Relaxed structures: Fd-3m ZnAl2O4(111) on P3121 GeO2(10-10)

2 cells of ZnAl2O4(111) on 2 of GeO2(10-10), with [1-10] along [0001]; the film is strained by −0.2% and −0.9% in the plane and +0.4% along its normal. The learned potential PET-MAD placed the film on the substrate, for up to three pairs of terminations. DFT then relaxed up to 6 Å on each side of the interface, with the rest of the substrate held and the rest of the film rigid, and the same atoms of each slab alone.

The strained slab of Fd-3m ZnAl2O4(111) alone (32 Al, 64 O and 16 Zn atoms), relaxed in r2SCAN+rVV10:
112
Lattice="0 5.6507 0 -9.855 0 0 0 0 32" pbc="T T F"
Al -3.171 0.948 6.984
Zn -6.568 0.948 7.447
Zn -1.361 3.774 7.509
O -2.429 2.267 7.712
O -2.429 5.28 7.712
O -4.666 0.948 7.764
O -9.753 0.948 8.021
O -7.29 2.485 7.952
O -9.533 3.773 7.965
O -4.761 3.774 8.036
O -7.29 5.062 7.952
Al -8.85 2.362 8.887
Al -6.456 3.773 8.883
Al -8.85 5.185 8.887
Al -4.036 2.433 9.03
Al -4.036 5.114 9.03
Al -1.374 0.948 9.052
O -3.131 0.948 9.804
O -8.052 3.774 9.948
O -8.28 0.948 10.1
O -0.614 2.211 10.117
O -5.494 2.498 10.125
O -3.286 3.773 10.09
O -5.493 5.049 10.127
O -0.614 5.335 10.116
Zn -6.49 0.949 10.763
Zn -1.462 3.774 10.799
Al -9.689 0.948 11.327
Al -4.82 3.773 11.351
Zn -3.139 0.949 11.878
Zn -8.078 3.775 11.859
O -1.328 0.943 12.563
O -8.979 2.201 12.564
O -4.059 2.52 12.562
O -6.256 3.769 12.563
O -4.052 5.027 12.564
O -8.987 5.345 12.562
O -6.43 0.944 12.702
O -1.503 3.769 12.702
Al -8.074 0.945 13.666
Al -5.612 2.359 13.665
Al -0.682 2.359 13.665
Al -3.146 3.77 13.666
Al -5.609 5.185 13.665
Al -0.684 5.184 13.665
O -9.717 0.948 14.629
O -4.789 3.773 14.629
O -4.966 0.951 14.767
O -7.161 2.198 14.769
O -2.239 2.514 14.768
O -0.038 3.776 14.767
O -2.233 5.024 14.769
O -7.166 5.34 14.768
Zn -3.149 0.944 15.431
Zn -8.076 3.769 15.431
Al -6.431 0.946 16
Al -1.504 3.772 16
Zn -9.715 0.949 16.57
Zn -4.787 3.774 16.57
O -7.898 0.943 17.234
O -5.694 2.201 17.234
O -0.774 2.52 17.233
O -2.971 3.769 17.234
O -0.767 5.027 17.234
O -5.702 5.345 17.233
O -3.145 0.944 17.372
O -8.073 3.769 17.372
Al -4.789 0.945 18.337
Al -7.252 2.359 18.336
Al -2.326 2.359 18.335
Al -9.716 3.77 18.337
Al -7.254 5.184 18.335
Al -2.324 5.185 18.336
O -6.432 0.948 19.299
O -1.504 3.773 19.299
O -1.681 0.951 19.437
O -3.876 2.198 19.44
O -8.809 2.514 19.438
O -6.608 3.776 19.437
O -8.803 5.024 19.44
O -3.881 5.34 19.438
Zn -4.796 3.769 20.145
Zn -9.713 0.943 20.163
Al -3.12 0.945 20.665
Al -8.098 3.77 20.69
Zn -6.474 0.944 21.215
Zn -1.451 3.77 21.258
O -4.65 0.945 21.896
O -2.446 2.221 21.87
O -7.319 2.509 21.876
O -9.514 3.769 21.895
O -7.319 5.03 21.878
O -2.446 5.319 21.869
O -9.741 0.944 22.06
O -4.799 3.77 22.154
Al -3.913 2.297 22.978
Al -6.545 3.769 22.966
Al -3.914 5.244 22.978
Al -1.489 0.943 23.133
Al -8.945 2.358 23.127
Al -8.944 5.181 23.127
O -8.249 0.945 24.038
O -3.183 0.944 23.952
O -8.047 3.77 23.966
O -0.648 2.232 24.051
O -0.649 5.302 24.05
O -5.51 2.478 24.236
O -3.299 3.769 24.225
O -5.508 5.059 24.242
Zn -6.543 0.944 24.448
Zn -1.408 3.768 24.544
Al -4.776 3.767 25.104

The interface (32 Al, 30 Ge, 124 O and 16 Zn atoms), relaxed in r2SCAN+rVV10:
202
Lattice="0 5.6507 0 -9.855 0 0 0 0 53.76" pbc="T T F"
O -8.572 1.756 7.347
O -3.645 1.756 7.347
O -7.975 4.441 7.751
O -3.048 4.441 7.751
Ge -8.735 0.377 8.228
Ge -3.807 0.377 8.228
Ge -6.495 4.082 8.488
Ge -1.567 4.082 8.488
O -5.455 5.41 8.601
O -0.527 5.41 8.601
O -6.064 2.586 9.181
O -1.136 2.586 9.181
O -8.028 0.457 9.904
O -3.101 0.457 9.904
Ge -7.145 1.862 10.398
Ge -2.217 1.862 10.398
O -8.128 3.269 10.763
O -3.201 3.269 10.763
O -6.102 1.383 11.708
O -1.175 1.383 11.708
O -5.481 4.265 12.065
O -0.553 4.265 12.065
Ge -8.756 3.767 12.314
Ge -3.828 3.767 12.314
Ge -6.291 0 12.764
Ge -1.364 0 12.764
O -7.95 5.162 12.998
O -3.022 5.162 12.998
O -8.559 2.372 13.35
O -3.632 2.372 13.35
O -5.665 0.488 14.318
O -0.737 0.488 14.318
Ge -9.591 1.884 14.669
Ge -4.664 1.884 14.669
O -5.665 3.279 15.021
O -0.737 3.279 15.021
O -8.559 1.395 15.989
O -3.632 1.395 15.989
O -7.95 4.255 16.34
O -3.022 4.255 16.34
Ge -6.291 3.767 16.575
Ge -1.364 3.767 16.575
Ge -8.755 0 17.031
Ge -3.827 0 17.031
O -5.486 5.162 17.265
O -0.559 5.162 17.265
O -6.095 2.372 17.617
O -1.168 2.372 17.617
O -8.129 0.488 18.585
O -3.201 0.488 18.585
Ge -7.128 1.884 18.936
Ge -2.2 1.884 18.936
O -8.129 3.279 19.288
O -3.201 3.279 19.288
O -6.095 1.395 20.256
O -1.168 1.395 20.256
O -5.486 4.255 20.608
O -0.559 4.255 20.608
Ge -8.755 3.767 20.842
Ge -3.827 3.767 20.842
Ge -6.291 0 21.299
Ge -1.364 0 21.299
O -7.95 5.162 21.533
O -3.022 5.162 21.533
O -8.559 2.372 21.884
O -3.632 2.372 21.884
O -5.619 0.431 22.824
O -0.688 0.487 22.838
Ge -4.571 1.774 23.228
Ge -9.588 1.904 23.219
O -5.615 3.148 23.529
O -0.716 3.166 23.897
O -8.504 1.353 24.479
O -7.882 4.163 24.543
O -3.609 1.373 24.582
O -2.773 4.593 24.798
Ge -6.233 3.733 25.018
Ge -8.646 5.502 25.301
Ge -1.402 3.747 25.405
O -5.617 5.29 25.484
Ge -3.876 5.621 25.746
O -0.314 5.042 26.052
O -6.119 2.479 26.284
O -1.649 2.686 26.789
O -7.946 0.308 26.916
O -4.013 4.11 27.028
O -3.819 1.024 27.141
O -8.619 3.164 27.062
Ge -7.395 1.987 27.355
Ge -3.35 2.6 27.718
Al -8.765 4.662 28.09
Zn -0.529 2.009 28.417
Zn -5.288 4.732 28.466
O -9.499 0.381 29.105
O -7.13 1.885 29.134
O -2.328 1.989 29.186
O -4.524 3.082 29.211
O -7.266 4.698 29.165
O -9.537 3.515 29.326
O -2.205 4.717 29.38
O -4.678 0.473 29.509
Al -3.041 0.463 30.245
Al -7.937 0.504 30.297
Al -5.381 1.864 30.323
Al -0.622 4.775 30.313
Al -7.948 3.386 30.357
Al -2.973 3.354 30.392
O -3.774 1.93 31.302
O -6.372 3.17 31.338
O -8.755 4.81 31.267
O -1.455 0.392 31.4
O -6.439 0.69 31.409
O -8.556 1.947 31.352
O -1.424 3.512 31.475
O -3.624 4.723 31.495
Zn -5.454 4.775 32.044
Zn -0.529 1.933 32.076
Al -7.097 1.94 32.644
Al -2.175 4.782 32.661
Zn -3.8 1.956 33.228
Zn -8.749 4.784 33.225
O -2.905 0.382 33.876
O -7.826 0.7 33.874
O -5.629 1.949 33.876
O -7.833 3.207 33.876
O -2.898 3.525 33.874
O -0.702 4.774 33.876
O -0.527 1.949 34.014
O -5.455 4.775 34.014
Al -6.273 0.539 34.977
Al -1.348 0.539 34.978
Al -8.739 1.95 34.978
Al -6.276 3.365 34.978
Al -1.346 3.364 34.977
Al -3.811 4.776 34.978
O -7.096 1.953 35.941
O -2.168 4.779 35.941
O -4.724 0.378 36.082
O -9.646 0.694 36.08
O -1.992 1.956 36.079
O -9.652 3.204 36.082
O -4.719 3.519 36.08
O -6.919 4.781 36.079
Zn -3.809 1.949 36.743
Zn -8.736 4.774 36.743
Al -0.526 1.952 37.313
Al -5.453 4.777 37.313
Zn -7.098 1.954 37.883
Zn -2.17 4.779 37.883
O -6.19 0.382 38.547
O -1.256 0.7 38.545
O -8.914 1.949 38.546
O -1.263 3.207 38.547
O -6.183 3.525 38.545
O -3.987 4.774 38.546
O -3.812 1.949 38.685
O -8.739 4.775 38.685
Al -9.559 0.539 39.647
Al -4.633 0.539 39.648
Al -2.169 1.95 39.649
Al -9.561 3.365 39.648
Al -4.631 3.364 39.647
Al -7.096 4.776 39.649
O -0.525 1.953 40.611
O -5.453 4.779 40.611
O -5.277 1.956 40.749
O -0.349 4.781 40.749
O -8.009 0.378 40.752
O -3.076 0.694 40.751
O -3.082 3.204 40.752
O -8.004 3.519 40.751
Zn -7.088 1.949 41.457
Zn -2.172 4.774 41.475
Al -3.787 1.95 42.003
Al -8.765 4.776 41.977
Zn -5.411 4.775 42.528
Zn -0.579 1.95 42.57
O -9.439 0.401 43.182
O -4.566 0.689 43.189
O -2.37 1.949 43.207
O -4.566 3.21 43.191
O -9.439 3.499 43.181
O -7.235 4.776 43.209
O -2.144 4.774 43.373
O -7.086 1.95 43.467
Al -7.972 0.476 44.29
Al -5.34 1.949 44.278
Al -7.971 3.424 44.29
Al -2.94 0.538 44.44
Al -2.94 3.361 44.439
Al -0.541 4.773 44.445
O -3.838 1.95 45.278
O -8.702 4.774 45.264
O -1.381 0.412 45.364
O -1.381 3.482 45.363
O -3.636 4.775 45.35
O -6.375 0.658 45.548
O -8.586 1.949 45.537
O -6.377 3.239 45.555
Zn -5.342 4.774 45.76
Zn -0.622 1.948 45.857
Al -7.109 1.947 46.417
